Relaxed structures: P-31m SrSb2O6(11-20) on P21/m ZrSe3(001)

2 cells of SrSb2O6(11-20) on 5 of ZrSe3(001), with [0001] along [100]; the film is strained by +2.7% and +1.3% in the plane and −1.6% along its normal. The learned potential PET-MAD placed the film on the substrate, for up to three pairs of terminations. DFT then relaxed up to 6 Å on each side of the interface, with the rest of the substrate held and the rest of the film rigid, and the same atoms of each slab alone.

The strained slab of P-31m SrSb2O6(11-20) alone (84 O, 28 Sb and 14 Sr atoms), relaxed in r2SCAN+rVV10:
126
Lattice="0 5.4177 0 -18.805 0 0 0 0 30.72" pbc="T T F"
O -16.937 3.503 6.54
O -11.225 3.503 6.54
O -7.534 3.503 6.54
O -1.823 3.503 6.54
O -14.081 3.041 7.367
O -4.678 3.041 7.368
Sr -18.782 2.151 7.547
Sr -9.38 2.151 7.547
Sb -15.634 4.265 7.604
Sb -12.528 4.265 7.604
Sb -6.232 4.265 7.604
Sb -3.126 4.265 7.604
O -14.081 0.127 7.729
O -4.678 0.127 7.73
O -16.851 0.304 8.411
O -11.312 0.304 8.411
O -7.448 0.304 8.411
O -1.909 0.304 8.41
O -15.915 3.511 9.382
O -12.248 3.511 9.382
O -6.512 3.511 9.382
O -2.846 3.511 9.381
O -18.782 3.694 9.506
O -9.38 3.694 9.506
Sr -14.082 1.916 9.982
Sr -4.679 1.916 9.982
Sb -17.237 4.806 10.141
Sb -10.926 4.805 10.14
Sb -7.834 4.806 10.141
Sb -1.523 4.805 10.14
O -18.783 0.576 10.63
O -9.38 0.575 10.63
O -15.858 0.49 11.079
O -12.304 0.49 11.079
O -6.455 0.49 11.079
O -2.901 0.49 11.079
O -17.082 3.78 11.83
O -11.082 3.779 11.83
O -7.68 3.781 11.83
O -1.679 3.779 11.83
O -14.085 3.709 12.109
O -4.682 3.709 12.109
Sr -18.783 2.114 12.742
Sr -9.381 2.114 12.742
Sb -15.629 4.821 12.74
Sb -12.532 4.822 12.74
Sb -6.227 4.821 12.74
Sb -3.129 4.822 12.74
O -14.077 0.516 13.373
O -4.675 0.516 13.373
O -16.995 0.514 13.707
O -11.153 0.513 13.705
O -7.593 0.514 13.707
O -1.751 0.513 13.705
O -15.867 3.713 14.376
O -12.305 3.713 14.377
O -6.464 3.713 14.376
O -2.902 3.713 14.377
O -18.786 3.709 14.711
O -9.383 3.709 14.711
Sr -14.082 2.114 15.344
Sr -4.679 2.114 15.344
Sb -17.233 4.822 15.342
Sb -10.928 4.821 15.342
Sb -7.83 4.822 15.342
Sb -1.526 4.821 15.342
O -18.778 0.516 15.975
O -9.376 0.516 15.975
O -15.855 0.513 16.307
O -12.294 0.514 16.309
O -6.452 0.513 16.307
O -2.891 0.514 16.309
O -17.006 3.713 16.979
O -11.166 3.713 16.978
O -7.603 3.713 16.979
O -1.763 3.713 16.978
O -14.085 3.709 17.313
O -4.682 3.709 17.313
Sr -18.783 2.114 17.946
Sr -9.381 2.114 17.946
Sb -15.629 4.821 17.944
Sb -12.532 4.822 17.945
Sb -6.227 4.821 17.944
Sb -3.129 4.822 17.945
O -14.077 0.516 18.577
O -4.675 0.516 18.577
O -16.995 0.514 18.911
O -11.153 0.513 18.909
O -7.593 0.514 18.911
O -1.751 0.513 18.909
O -15.86 3.729 19.604
O -12.297 3.731 19.604
O -6.458 3.729 19.604
O -2.895 3.731 19.604
O -18.779 3.693 19.998
O -9.377 3.693 19.998
Sb -17.224 4.844 20.565
Sb -10.93 4.845 20.563
Sb -7.822 4.844 20.565
Sb -1.528 4.845 20.563
Sr -14.078 2.278 20.682
Sr -4.676 2.278 20.682
O -18.779 0.542 21.196
O -9.376 0.542 21.196
O -15.889 0.694 21.363
O -12.267 0.692 21.362
O -6.486 0.694 21.363
O -2.864 0.692 21.362
O -16.872 3.891 22.284
O -11.283 3.888 22.282
O -7.47 3.891 22.284
O -1.88 3.888 22.282
O -14.077 4.037 22.922
O -4.674 4.037 22.922
Sb -15.632 5.316 23.128
Sb -12.522 5.314 23.127
Sb -6.229 5.316 23.128
Sb -3.12 5.314 23.127
Sr -18.778 2.009 23.201
Sr -9.375 2.009 23.201
O -14.077 1.093 23.479
O -4.674 1.093 23.479
O -16.951 0.647 24.196
O -7.549 0.647 24.196
O -11.203 0.65 24.19
O -1.8 0.65 24.19
